Relaxed structures from a DFT study of randomly placed Hf atoms on Si sites in HfSi2 (Cmcm); 5.9 per 100 lattice sites, or 9% of the Si sites

They can include metastable forms, forms that only their symmetry keeps from distorting, and reference structures, such as a clean host or a free molecule. Many lattices were held, and may come from another functional. Learned potentials proposed many of the starting structures, and made any amorphous part.

A periodic cell (80 Hf and 124 Si atoms), relaxed in PBEsol with the lattice free:
204
Lattice="-0.0291 -14.1413 0.0462 3.8102 0.0529 -14.6597 15.2339 0.0167 3.6631" pbc="T T T"
Si 3.958 -6.532 -13.884
Si 5.743 -3.448 -13.75
Hf 7.607 -1.342 -13.739
Si 5.617 -13.139 -13.623
Si 7.608 -10.531 -13.638
Hf 5.916 -8.45 -13.615
Hf 3.833 -1.285 -13.621
Si 3.811 -10.427 -13.514
Si 11.357 -7.757 -11.954
Hf 11.425 -12.676 -11.865
Hf 15.215 -12.636 -11.859
Si 9.563 -10.568 -11.868
Si 13.286 -10.556 -11.88
Si 3.99 -7.863 -11.886
Si 7.713 -7.778 -11.873
Hf 5.79 -5.542 -11.944
Hf 9.478 -5.517 -11.912
Si 7.615 -3.457 -11.915
Si 3.973 -3.442 -11.926
Si 11.269 -3.428 -11.885
Hf 13.383 -1.654 -11.88
Si 5.771 -0.651 -11.908
Si 9.447 -0.66 -11.869
Hf 7.623 -12.587 -11.842
Hf 3.814 -12.504 -11.775
Hf 13.296 -5.436 -11.819
Si 5.679 -10.509 -11.725
Si 15.139 -10.477 -10.171
Hf 13.137 -8.384 -10.187
Si 13.337 -13.565 -10.146
Si 11.426 -10.558 -10.053
Si 7.625 -6.214 -10.056
Si 11.311 -6.174 -10.095
Si 3.99 -6.119 -10.09
Si 5.759 -3.459 -10.123
Hf 3.977 -1.379 -10.096
Hf 7.619 -1.386 -10.089
Si 5.74 -13.209 -10.035
Si 9.503 -13.215 -10.022
Si 17.154 -13.106 -9.973
Si 7.71 -10.537 -10.038
Hf 9.537 -8.471 -10.048
Hf 5.89 -8.415 -10.029
Hf 17.039 -8.397 -10.049
Si 9.463 -3.465 -10.05
Hf 11.246 -1.375 -9.979
Si 17.217 -3.427 -9.917
Hf 15.507 -1.318 -9.898
Si 13.309 -3.397 -9.8
Si 15.14 -6.315 -9.718
Hf 3.598 -10.259 -9.345
Si 3.881 -7.741 -8.301
Hf 17.516 -5.605 -8.328
Si 3.867 -3.491 -8.309
Si 7.536 -3.466 -8.306
Si 13.396 -0.824 -8.29
Si 5.787 -0.721 -8.273
Si 9.471 -0.712 -8.263
Hf 7.637 -12.65 -8.188
Hf 11.429 -12.623 -8.237
Hf 15.182 -12.462 -8.195
Si 5.942 -10.622 -8.228
Si 9.526 -10.564 -8.207
Si 7.664 -7.843 -8.198
Si 11.311 -7.736 -8.206
Hf 9.429 -5.564 -8.211
Hf 12.973 -5.558 -8.151
Hf 5.74 -5.529 -8.231
Si 11.255 -3.443 -8.175
Hf 4.012 -12.779 -8.112
Hf 15.056 -8.693 -8.139
Si 13.168 -10.53 -8.048
Si 17.213 -10.372 -7.98
Si 17.213 -0.415 -8.047
Hf 15.295 -3.866 -7.922
Si 15.273 -6.327 -6.819
Hf 1.919 -8.622 -6.58
Hf 3.643 -1.359 -6.643
Hf 11.431 -1.227 -6.55
Si 1.842 -13.315 -6.454
Hf 17.309 -8.073 -6.511
Si 1.999 -3.528 -6.529
Si 9.084 -3.521 -6.489
Si 5.644 -3.409 -6.466
Si 17.407 -3.37 -6.481
Hf 7.647 -1.353 -6.506
Si 9.549 -13.285 -6.398
Si 13.297 -13.287 -6.405
Si 3.936 -10.604 -6.411
Si 7.648 -10.594 -6.362
Hf 5.728 -8.531 -6.428
Si 7.51 -6.284 -6.404
Si 3.808 -6.223 -6.437
Hf 15.262 -1.262 -6.446
Si 11.301 -10.595 -6.336
Hf 9.482 -8.489 -6.309
Si 13.397 -3.27 -6.317
Si 5.751 -13.505 -6.226
Si 17.092 -12.473 -6.216
Hf 12.953 -8.399 -6.194
Si 11.227 -6.245 -6.232
Hf 15.431 -10.247 -5.716
Hf 11.208 -3.697 -5.118
Si 17.204 -0.484 -4.865
Si 15.269 -7.732 -4.777
Hf 13.548 -5.684 -4.776
Si 15.456 -3.481 -4.792
Hf 3.655 -12.72 -4.684
Si 5.771 -10.671 -4.665
Si 1.871 -10.647 -4.66
Si 3.841 -7.869 -4.672
Hf 17.215 -5.557 -4.691
Si 9.542 -0.84 -4.651
Hf 7.768 -12.725 -4.613
Hf 1.904 -5.605 -4.616
Hf 5.646 -5.501 -4.577
Si 3.659 -3.434 -4.599
Si 13.288 -0.963 -4.598
Si 1.926 -0.746 -4.595
Hf 14.974 -12.813 -4.458
Hf 11.36 -12.744 -4.493
Si 13.068 -10.664 -4.527
Si 9.493 -10.624 -4.49
Si 7.517 -7.872 -4.544
Hf 9.184 -5.618 -4.518
Si 7.498 -3.407 -4.513
Hf 5.534 -1.389 -4.547
Si 11.273 -7.643 -4.296
Si 17.101 -11.157 -3.998
Si 11.396 -5.443 -2.956
Hf 13.373 -3.5 -3.015
Hf 2.045 -8.521 -2.947
Si 9.455 -3.426 -2.914
Hf 15.464 -1.341 -2.934
Si 3.691 -10.664 -2.789
Hf 13.309 -8.527 -2.787
Si 3.794 -6.278 -2.793
Si 15.292 -6.234 -2.847
Hf 11.417 -1.442 -2.829
Si 1.813 -13.292 -2.689
Hf 5.677 -12.58 -2.722
Si 7.687 -10.7 -2.669
Si 11.346 -10.628 -2.682
Si 15.036 -10.599 -2.732
Hf 5.668 -8.642 -2.739
Hf 9.356 -8.56 -2.683
Si 7.476 -6.313 -2.692
Si 1.817 -3.512 -2.726
Si 5.593 -3.424 -2.664
Hf 7.542 -1.34 -2.704
Si 9.521 -13.625 -2.6
Si 13.234 -13.481 -2.618
Hf 3.566 -1.377 -2.552
Si 15.409 -3.383 -1.184
Si 11.284 -7.624 -1.061
Hf 13.326 -5.83 -1.111
Si 15.254 -7.851 -1.007
Hf 1.908 -5.625 -0.958
Si 13.485 -1.307 -1.033
Si 5.608 -0.496 -1.022
Hf 15.165 -12.657 -0.903
Si 13.175 -10.619 -0.901
Si 1.999 -10.523 -0.881
Si 3.799 -7.844 -0.941
Si 7.535 -7.847 -0.862
Hf 5.641 -5.576 -0.914
Hf 9.398 -5.504 -0.944
Si 3.732 -3.525 -0.897
Si 7.426 -3.47 -0.911
Si 11.628 -3.486 -0.906
Hf 11.363 -12.772 -0.824
Si 5.719 -10.691 -0.76
Si 9.494 -10.647 -0.85
Hf 9.523 -1.688 -0.778
Si 1.808 -0.684 -0.786
Hf 7.771 -12.789 -0.715
Hf 3.613 -12.647 -0.74
Si 15.164 -10.504 0.71
Hf 13.066 -8.455 0.737
Hf 13.78 -3.84 0.815
Si 13.359 -13.338 0.942
Si 11.338 -10.601 0.928
Hf 5.688 -8.55 0.92
Hf 9.483 -8.476 0.907
Si 3.822 -6.273 0.9
Si 7.592 -6.171 0.93
Si 11.463 -5.992 0.894
Si 5.63 -3.502 0.917
Hf 7.284 -1.388 0.936
Si 5.645 -13.272 0.987
Si 7.635 -10.613 0.957
Si 15.122 -6.485 1.007
Si 9.536 -3.614 0.964
Hf 11.8 -1.468 0.974
Hf 15.332 -1.317 0.961
Si 9.557 -13.793 1.061
Si 13.132 -10.494 2.732
Hf 15.234 -8.717 2.689
Si 11.322 -7.645 2.726
Hf 15.181 -12.441 2.806
Si 11.7 -3.515 2.774
Si 13.461 -0.665 2.823
Hf 13.309 -5.716 2.993
Si 15.26 -3.451 2.965

A periodic cell (80 Hf and 124 Si atoms), relaxed in PBEsol with the lattice free:
204
Lattice="-3.8043 -0.0015 14.6883 0.0002 14.1181 -3.6734 -15.2088 0.0003 -3.6699" pbc="T T T"
Hf -15.237 12.578 -6.427
Si -9.59 13.522 -4.801
Si -11.452 10.58 -4.694
Si -15.252 6.233 -4.558
Hf -13.391 8.451 -4.603
Si -15.203 10.535 -4.531
Si -13.437 13.297 -4.51
Si -5.596 13.473 -4.277
Hf -5.744 10.9 -3.297
Si -11.523 3.469 -2.907
Si -11.489 7.75 -2.85
Hf -9.506 5.494 -2.802
Hf -13.342 5.567 -2.763
Si -7.642 7.887 -2.821
Hf -3.698 8.564 -2.819
Si -13.296 10.557 -2.766
Si -9.619 10.625 -2.785
Hf -11.48 12.695 -2.77
Hf -7.842 12.823 -2.773
Si -13.448 0.666 -2.721
Si -15.241 3.533 -2.742
Hf -5.723 5.644 -2.739
Si -15.181 7.859 -2.69
Si -1.734 10.48 -2.725
Hf -15.183 12.619 -2.653
Hf -3.541 12.667 -2.72
Si -7.594 10.599 -1.174
Hf -7.373 1.379 -1.145
Hf -9.693 8.476 -1.094
Hf -11.729 1.371 -0.962
Si -13.345 3.51 -0.953
Si -5.7 3.519 -0.972
Si -11.379 6.206 -0.982
Si -3.78 6.45 -1.02
Hf -5.693 8.519 -0.967
Hf -15.21 1.443 -0.857
Si -9.468 3.493 -0.918
Si -15.252 6.238 -0.93
Hf -13.301 8.464 -0.9
Si -15.187 10.533 -0.869
Si -11.474 10.573 -0.939
Si -3.859 10.577 -0.924
Si -9.642 13.43 -0.928
Si -5.704 13.517 -0.922
Hf -3.794 1.419 -0.793
Si -1.91 3.497 -0.818
Si -7.649 6.525 -0.829
Si -13.316 13.336 -0.842
Si -1.792 13.284 -0.828
Hf -1.785 8.47 -0.742
Hf -9.484 1.332 0.795
Si -11.367 3.438 0.795
Hf -13.299 5.671 0.764
Si -7.664 3.481 0.927
Hf -9.499 5.57 0.909
Hf -5.698 5.575 0.902
Hf -1.935 5.592 0.931
Si -11.411 7.774 0.932
Hf -7.675 8.751 0.918
Si -9.691 10.528 0.913
Si -5.592 10.566 0.916
Hf -7.65 12.536 0.915
Hf -3.771 12.664 0.925
Si -1.798 0.698 0.963
Si -15.218 3.541 0.955
Si -3.753 3.506 0.957
Si -15.189 7.799 0.967
Si -3.792 7.797 0.958
Si -13.318 10.539 0.972
Si -17.074 10.579 0.953
Si -1.893 10.596 0.972
Hf -15.157 12.613 0.999
Hf -11.461 12.591 0.986
Si -13.348 0.884 1.06
Hf -5.769 1.531 1.108
Si -7.602 6.511 2.606
Si -5.712 13.428 2.603
Hf -13.15 3.667 2.746
Hf -3.474 1.389 2.806
Si -17.073 3.54 2.832
Si -9.556 3.491 2.799
Si -5.727 3.528 2.815
Si -1.85 3.532 2.794
Si -15.076 6.079 2.762
Si -11.477 6.164 2.764
Si -3.797 6.211 2.785
Hf -17.093 8.488 2.752
Hf -13.307 8.478 2.803
Hf -1.892 8.488 2.796
Si -15.196 10.543 2.831
Si -11.443 10.541 2.839
Si -3.773 10.578 2.763
Si -17.093 13.118 2.81
Si -9.531 13.069 2.813
Si -1.849 13.286 2.833
Hf -11.419 1.384 2.914
Hf -15.247 1.461 2.898
Hf -9.653 8.468 2.894
Hf -5.548 8.472 2.865
Si -7.564 10.53 2.882
Si -13.28 13.312 2.859
Hf -7.857 1.354 3.006
Hf -17.13 5.691 4.489
Hf -5.639 1.474 4.618
Si -7.681 3.503 4.597
Si -3.686 3.473 4.646
Hf -5.731 5.53 4.567
Hf -9.47 5.617 4.587
Hf -1.888 5.587 4.616
Si -15.243 7.768 4.582
Si -11.415 7.832 4.646
Si -7.575 7.824 4.584
Si -3.753 7.816 4.619
Si -17.136 10.551 4.589
Si -9.47 10.56 4.641
Si -5.661 10.571 4.609
Hf -7.52 12.594 4.575
Hf -3.817 12.645 4.597
Si -1.807 0.753 4.686
Si -13.279 0.876 4.667
Si -14.881 3.565 4.682
Si -13.327 10.539 4.722
Hf -15.196 12.605 4.7
Hf -11.444 12.579 4.732
Si -9.624 0.613 4.765
Si -16.997 0.653 4.765
Si -11.357 3.502 4.754
Hf -13.232 5.694 4.779
Hf -17.076 3.132 5.841
Si -9.497 3.542 6.44
Si -15.339 6.106 6.438
Si -3.834 6.165 6.387
Si -7.588 6.253 6.391
Hf -17.213 8.424 6.42
Hf -13.387 8.354 6.394
Hf -5.675 8.469 6.4
Si -15.471 10.455 6.438
Si -7.52 10.546 6.443
Si -3.769 10.545 6.389
Si -9.378 13.182 6.417
Si -17.236 13.292 6.361
Hf -7.771 1.393 6.49
Si -5.756 3.467 6.476
Si -11.291 6.291 6.5
Hf -9.4 8.475 6.451
Si -11.141 10.479 6.505
Si -5.732 13.506 6.503
Hf -14.982 1.348 6.621
Hf -11.424 1.417 6.602
Hf -3.586 1.422 6.595
Si -13.206 3.534 6.597
Si -13.28 13.423 6.829
Hf -13.323 10.943 7.799
Si -5.746 0.699 8.135
Si -17.275 0.853 8.098
Si -15.574 3.533 8.115
Si -9.504 0.601 8.22
Si -7.627 3.551 8.223
Si -4.007 3.632 8.197
Hf -17.258 5.564 8.24
Hf -5.783 5.604 8.22
Hf -13.302 5.732 8.183
Si -3.762 7.782 8.179
Si -11.507 8.09 8.215
Si -5.615 10.573 8.192
Hf -3.829 12.644 8.214
Si -11.117 3.611 8.302
Hf -9.393 5.655 8.279
Si -15.288 7.83 8.253
Si -7.556 7.839 8.256
Si -17.211 10.508 8.288
Si -9.344 10.551 8.349
Hf -7.518 12.604 8.323
Hf -15.514 12.689 8.274
Hf -11.09 12.661 8.375
Si -13.27 0.621 8.557
Hf -13.375 3.177 9.436
Hf -3.929 1.346 9.895
Hf -7.685 1.414 9.891
Hf -5.513 8.429 9.911
Hf -15.571 1.328 10.003
Si -5.8 3.512 10.002
Si -15.222 6.047 10.031
Si -3.825 6.111 10.026
Si -11.458 6.248 10.046
Hf -9.624 8.374 9.959
Si -7.311 10.496 10.01
Si -11.725 10.562 9.993
Si -5.637 13.518 9.99
Hf -11.074 1.343 10.094
Si -17.233 3.521 10.085
Si -9.409 3.56 10.131
Hf -13.428 8.475 10.073
Si -3.795 10.546 10.058
Si -7.572 6.43 10.201
Si -3.737 3.43 11.752
Si -11.343 3.515 11.786
Si -9.272 0.605 11.926
Hf -5.743 1.547 11.923
Hf -13.363 1.606 11.858
Hf -5.711 5.526 11.93
Si -3.877 7.746 11.919
Si -7.665 3.525 11.958
Hf -3.742 1.426 13.885

A periodic cell (80 Hf and 124 Si atoms), relaxed in PBEsol with the lattice free:
204
Lattice="-3.6266 -0.023 15.2079 3.6659 -14.2685 0.0333 14.598 -0.0242 3.825" pbc="T T T"
Si 3.602 -10.668 0.975
Si 3.605 -6.373 0.951
Si 1.784 -3.577 0.978
Si 5.664 -13.071 1.106
Hf 3.452 -1.427 1.115
Hf 0.099 -1.397 1.176
Hf 10.91 -12.589 2.553
Hf 5.814 -10.621 2.713
Hf 11.29 -8.876 2.814
Si 7.244 -8.071 2.811
Hf 9.128 -5.714 2.836
Hf 1.839 -5.64 2.847
Hf 5.451 -5.637 2.766
Si 7.308 -3.599 2.816
Si 10.899 -3.529 2.834
Hf 3.531 -12.761 2.872
Si 3.742 -8.058 2.886
Si 3.624 -3.53 2.851
Si 5.53 -0.716 2.933
Si 9.168 -0.6 2.91
Si 1.838 -0.607 2.952
Si 9.076 -10.534 3.102
Hf 7.555 -12.909 3.222
Si 12.983 -10.902 3.592
Si 11.042 -6.738 4.573
Si 7.204 -6.462 4.632
Si 9.135 -3.597 4.633
Si 14.607 -6.477 4.716
Si 3.747 -6.407 4.681
Si 1.879 -3.56 4.745
Si 5.467 -3.577 4.681
Hf 7.344 -1.499 4.681
Si 16.299 -13.758 4.81
Si 5.47 -13.339 4.796
Hf 15.349 -11.241 4.829
Si 3.77 -10.732 4.755
Hf 16.439 -8.537 4.76
Si 12.754 -3.527 4.835
Hf 0.064 -1.493 4.8
Hf 3.677 -1.467 4.792
Si 9.624 -13.365 4.857
Hf 1.88 -8.563 4.904
Hf 5.511 -8.64 4.927
Hf 12.696 -13.089 4.957
Si 11.016 -10.842 5.019
Si 7.366 -10.705 4.977
Hf 9.17 -8.654 4.957
Hf 10.798 -1.499 5.005
Hf 12.89 -8.696 5.183
Hf 9.071 -5.767 6.245
Si 7.239 -3.551 6.333
Hf 7.534 -12.871 6.528
Hf 2.001 -5.659 6.46
Hf 12.869 -5.685 6.514
Hf 3.576 -12.822 6.599
Si 0.056 -3.609 6.558
Si 10.849 -3.647 6.627
Si 3.723 -3.545 6.612
Si 5.516 -10.766 6.703
Si 1.851 -10.679 6.735
Si 3.702 -7.897 6.717
Si 7.345 -7.91 6.715
Hf 5.55 -5.671 6.694
Si 14.618 -3.576 6.699
Si 5.533 -0.79 6.651
Si 1.858 -0.562 6.732
Si 12.933 -10.856 6.826
Si 9.193 -10.71 6.809
Si 14.744 -7.943 6.77
Si 10.971 -7.691 6.835
Si 12.76 -0.846 6.797
Si 9.046 -0.744 6.813
Si 16.474 -10.586 7.012
Hf 14.655 -12.954 7.094
Hf 10.914 -12.864 7.142
Si 14.626 -6.361 8.549
Hf 10.77 -5.588 8.529
Hf 8.539 -3.866 8.519
Si 1.987 -3.629 8.533
Si 5.544 -3.579 8.532
Hf 0.047 -1.572 8.527
Hf 3.67 -1.515 8.548
Si 1.908 -13.541 8.574
Hf 5.548 -12.786 8.588
Si 3.603 -10.752 8.597
Hf 5.509 -8.687 8.59
Hf 9.155 -8.654 8.621
Hf 1.852 -8.581 8.584
Si 7.617 -6.371 8.559
Si 3.643 -6.348 8.567
Hf 0.106 -5.564 8.59
Si 12.841 -3.663 8.551
Hf 10.93 -1.648 8.646
Si 16.462 -13.634 8.713
Si 9.01 -13.538 8.713
Si 7.401 -10.766 8.653
Si 11.045 -10.678 8.7
Hf 12.845 -8.591 8.651
Hf 7.183 -1.412 8.67
Si 12.805 -13.646 8.839
Si 14.629 -10.714 8.757
Si -1.817 -0.803 10.347
Si 1.832 -0.581 10.3
Si 1.814 -10.683 10.445
Si 0.029 -7.672 10.37
Si 10.969 -7.713 10.386
Hf 5.529 -5.666 10.4
Hf 12.785 -5.675 10.433
Si 3.719 -3.577 10.444
Si 5.462 -10.751 10.504
Si 9.185 -10.699 10.496
Si 12.827 -10.691 10.541
Si 3.638 -7.89 10.458
Si 7.325 -7.881 10.454
Si 10.842 -3.65 10.53
Si 0.012 -3.609 10.525
Si 9.095 -1.058 10.527
Si 12.797 -0.92 10.499
Si 5.468 -0.778 10.506
Hf 3.568 -12.826 10.634
Hf 10.956 -12.802 10.557
Hf 14.661 -12.838 10.588
Si 14.673 -7.678 10.591
Hf 7.384 -12.823 10.703
Hf 1.972 -5.663 10.676
Si 7.267 -3.51 10.749
Hf 9.051 -5.719 10.825
Hf 5.442 -8.6 12.219
Hf -0.128 -1.495 12.182
Hf 3.729 -1.515 12.199
Si 0.019 -10.735 12.347
Si 3.585 -10.703 12.309
Si 7.325 -10.665 12.296
Si 11.04 -10.69 12.34
Hf 1.802 -8.61 12.336
Hf 9.159 -8.577 12.299
Hf 12.839 -8.577 12.314
Si 1.838 -3.545 12.306
Si 12.815 -13.579 12.352
Si 1.69 -13.54 12.358
Si 9.141 -13.477 12.436
Si 14.594 -10.701 12.432
Si 0.01 -6.362 12.412
Si 11.038 -6.389 12.433
Si 3.728 -6.329 12.416
Si 7.182 -6.316 12.418
Si 12.718 -3.665 12.359
Si -1.842 -3.592 12.362
Si 5.454 -3.623 12.399
Hf 10.969 -1.554 12.367
Hf 7.248 -1.481 12.448
Si 5.516 -13.852 12.476
Si 9.117 -3.586 12.508
Si 5.509 -10.61 13.935
Hf 3.624 -12.959 14.004
Si 9.134 -10.682 13.999
Si 7.18 -7.928 14.104
Hf 7.242 -12.792 14.244
Hf 11.011 -12.831 14.182
Hf 14.615 -12.822 14.229
Si 3.637 -7.959 14.195
Si 11.073 -7.997 14.172
Si -0.053 -7.928 14.212
Si 5.359 -0.754 14.226
Si 9.144 -0.807 14.199
Si 12.732 -10.695 14.333
Hf 5.458 -5.654 14.348
Hf 9.099 -5.667 14.291
Hf -1.853 -5.623 14.25
Hf 1.817 -5.566 14.277
Si 7.273 -3.591 14.302
Si 10.948 -3.624 14.274
Si -0.126 -3.509 14.276
Si 3.728 -3.535 14.31
Hf 1.81 -1.607 14.283
Si -1.925 -0.706 14.281
Hf -0.064 -12.822 14.353
Si 1.915 -10.77 14.407
Hf 12.701 -5.705 14.455
Hf 9.121 -8.436 15.663
Si 7.338 -10.583 15.885
Si 5.435 -13.812 16.041
Hf 5.426 -8.581 16.007
Hf 1.765 -8.526 16.004
Hf 7.184 -1.472 15.972
Hf 11.034 -1.532 15.966
Si 9.199 -13.47 16.097
Hf 4.449 -11.352 16.09
Hf 12.765 -8.594 16.135
Si 9.11 -3.575 16.134
Si 12.858 -13.728 16.176
Si 10.917 -6.453 16.24
Si 3.623 -6.406 16.161
Si 5.49 -3.617 16.196
Si 7.29 -6.624 16.257
Si 1.818 -3.52 16.275
Hf 3.79 -1.454 16.348
Hf 10.239 -10.851 16.385
Si 12.74 -10.701 17.744
Hf 11.106 -13.085 17.925
Si 10.594 -8.349 17.997
Hf 9.138 -5.642 18.065
Si 10.975 -3.529 18.083
Hf 9.134 -1.49 18.093

A periodic cell (68 Hf and 136 Si atoms), relaxed in PBEsol with the lattice free:
204
Lattice="-0.0001 -14.364 0.0002 3.656 0.0002 -14.5415 14.6052 0.0002 3.6307" pbc="T T T"
Si 5.481 -13.573 -13.633
Si 3.656 -10.77 -13.632
Hf 5.481 -8.687 -13.633
Si 3.655 -6.391 -13.633
Si 5.482 -3.588 -13.633
Hf 3.656 -1.506 -13.633
Hf 3.655 -12.858 -11.815
Hf 7.306 -12.858 -11.816
Hf 10.958 -12.858 -11.817
Si 5.481 -10.776 -11.815
Si 9.132 -10.776 -11.816
Si 12.784 -10.776 -11.818
Si 3.655 -7.973 -11.815
Si 7.306 -7.973 -11.816
Si 10.958 -7.973 -11.817
Hf 5.481 -5.676 -11.816
Hf 9.132 -5.676 -11.817
Hf 12.784 -5.676 -11.818
Si 3.655 -3.594 -11.815
Si 7.307 -3.594 -11.816
Si 10.958 -3.594 -11.817
Si 5.481 -0.791 -11.816
Si 9.132 -0.791 -11.817
Si 12.784 -0.791 -11.818
Si 5.48 -13.572 -9.998
Si 9.131 -13.572 -9.999
Si 12.783 -13.573 -10
Si 16.435 -13.573 -10.002
Si 3.655 -10.77 -9.997
Si 7.306 -10.77 -9.998
Si 10.958 -10.77 -10
Si 14.609 -10.77 -10.001
Hf 5.48 -8.687 -9.998
Hf 9.132 -8.687 -9.999
Hf 12.784 -8.687 -10
Hf 16.435 -8.687 -10.002
Si 3.654 -6.391 -9.998
Si 7.306 -6.39 -9.999
Si 10.958 -6.39 -10
Si 14.609 -6.391 -10.001
Si 5.481 -3.588 -9.998
Si 9.132 -3.588 -9.999
Si 12.784 -3.588 -10
Si 16.435 -3.588 -10.001
Hf 3.655 -1.505 -9.998
Hf 7.306 -1.505 -9.999
Hf 10.958 -1.505 -10
Hf 14.609 -1.505 -10.001
Hf 3.654 -12.858 -8.18
Hf 7.305 -12.858 -8.181
Hf 10.957 -12.858 -8.182
Hf 14.608 -12.858 -8.183
Si 5.48 -10.776 -8.18
Si 9.131 -10.776 -8.181
Si 12.783 -10.776 -8.183
Si 16.434 -10.776 -8.184
Si 3.654 -7.973 -8.18
Si 7.306 -7.973 -8.181
Si 10.957 -7.973 -8.182
Si 14.609 -7.973 -8.184
Hf 5.48 -5.676 -8.181
Hf 9.131 -5.676 -8.181
Hf 12.783 -5.676 -8.183
Hf 16.434 -5.676 -8.184
Si 3.654 -3.594 -8.18
Si 7.306 -3.594 -8.181
Si 10.957 -3.594 -8.182
Si 14.609 -3.594 -8.183
Si 5.48 -0.791 -8.181
Si 9.131 -0.791 -8.182
Si 12.783 -0.791 -8.183
Si 16.434 -0.791 -8.184
Si 1.827 -13.573 -6.362
Si 5.479 -13.573 -6.363
Si 9.131 -13.572 -6.364
Si 12.782 -13.573 -6.365
Si 16.434 -13.573 -6.366
Si 3.654 -10.77 -6.362
Si 7.305 -10.77 -6.363
Si 10.957 -10.77 -6.364
Si 14.609 -10.77 -6.365
Hf 1.827 -8.688 -6.362
Hf 5.479 -8.687 -6.363
Hf 9.131 -8.687 -6.364
Hf 12.782 -8.687 -6.365
Hf 16.434 -8.687 -6.366
Si 3.653 -6.391 -6.363
Si 7.305 -6.39 -6.364
Si 10.956 -6.391 -6.365
Si 14.608 -6.391 -6.366
Si 1.828 -3.588 -6.362
Si 5.48 -3.588 -6.363
Si 9.131 -3.588 -6.364
Si 12.783 -3.588 -6.365
Si 16.434 -3.588 -6.366
Hf 3.654 -1.505 -6.363
Hf 7.305 -1.505 -6.364
Hf 10.957 -1.505 -6.365
Hf 14.608 -1.506 -6.366
Hf 3.653 -12.858 -4.545
Hf 7.304 -12.858 -4.546
Hf 10.956 -12.858 -4.547
Hf 14.607 -12.858 -4.548
Si 1.827 -10.776 -4.544
Si 5.479 -10.776 -4.545
Si 9.13 -10.776 -4.546
Si 12.782 -10.776 -4.547
Si 16.433 -10.776 -4.549
Si 3.653 -7.973 -4.545
Si 7.304 -7.973 -4.546
Si 10.956 -7.973 -4.547
Si 14.607 -7.973 -4.548
Hf 1.827 -5.676 -4.545
Hf 5.478 -5.676 -4.545
Hf 9.13 -5.676 -4.547
Hf 12.782 -5.676 -4.548
Hf 16.433 -5.676 -4.549
Si 3.653 -3.594 -4.545
Si 7.304 -3.594 -4.546
Si 10.956 -3.594 -4.547
Si 14.607 -3.594 -4.548
Si 1.827 -0.791 -4.545
Si 5.478 -0.791 -4.546
Si 9.13 -0.791 -4.547
Si 12.782 -0.791 -4.548
Si 16.433 -0.791 -4.549
Si 1.826 -13.573 -2.727
Si 5.478 -13.573 -2.728
Si 9.129 -13.572 -2.729
Si 12.781 -13.573 -2.73
Si 3.653 -10.77 -2.727
Si 7.304 -10.77 -2.728
Si 10.956 -10.77 -2.729
Si 14.607 -10.77 -2.73
Hf 1.827 -8.688 -2.727
Hf 5.478 -8.688 -2.728
Hf 9.13 -8.687 -2.729
Hf 12.781 -8.687 -2.73
Si 3.652 -6.391 -2.728
Si 7.303 -6.39 -2.729
Si 10.955 -6.391 -2.73
Si 14.607 -6.391 -2.731
Si 1.827 -3.588 -2.726
Si 5.478 -3.588 -2.728
Si 9.13 -3.588 -2.729
Si 12.781 -3.588 -2.73
Hf 3.653 -1.506 -2.727
Hf 7.304 -1.505 -2.729
Hf 10.956 -1.506 -2.73
Hf 14.607 -1.506 -2.731
Hf 3.652 -12.858 -0.91
Hf 7.303 -12.858 -0.911
Hf 10.955 -12.858 -0.912
Hf 14.606 -12.858 -0.913
Si 1.826 -10.776 -0.909
Si 5.478 -10.776 -0.91
Si 9.129 -10.776 -0.911
Si 12.781 -10.776 -0.912
Si 3.652 -7.973 -0.91
Si 7.303 -7.973 -0.911
Si 10.955 -7.973 -0.912
Si 14.606 -7.973 -0.913
Hf 1.826 -5.676 -0.909
Hf 5.477 -5.676 -0.91
Hf 9.129 -5.676 -0.911
Hf 12.78 -5.676 -0.913
Si 3.652 -3.594 -0.909
Si 7.303 -3.594 -0.91
Si 10.955 -3.594 -0.912
Si 14.606 -3.594 -0.913
Si 1.826 -0.791 -0.909
Si 5.477 -0.791 -0.91
Si 9.129 -0.791 -0.912
Si 12.781 -0.791 -0.913
Si 5.476 -13.573 0.907
Si 9.128 -13.573 0.906
Si 12.78 -13.573 0.905
Si 3.651 -10.77 0.908
Si 7.303 -10.77 0.907
Si 10.955 -10.77 0.906
Si 14.606 -10.77 0.905
Hf 5.477 -8.687 0.907
Hf 9.129 -8.688 0.906
Hf 12.78 -8.688 0.905
Si 3.651 -6.391 0.908
Si 7.303 -6.391 0.906
Si 10.954 -6.391 0.905
Si 14.606 -6.391 0.904
Si 5.477 -3.588 0.908
Si 9.129 -3.588 0.906
Si 12.781 -3.588 0.905
Hf 3.651 -1.506 0.908
Hf 7.303 -1.506 0.907
Hf 10.954 -1.505 0.905
Hf 14.606 -1.505 0.905
Hf 10.954 -12.858 2.723
Hf 14.605 -12.858 2.722
Si 12.779 -10.776 2.723
Si 10.954 -7.973 2.723
Si 14.605 -7.973 2.722
Hf 12.779 -5.676 2.722
Si 10.954 -3.594 2.723
Si 14.605 -3.594 2.722
Si 12.779 -0.791 2.722
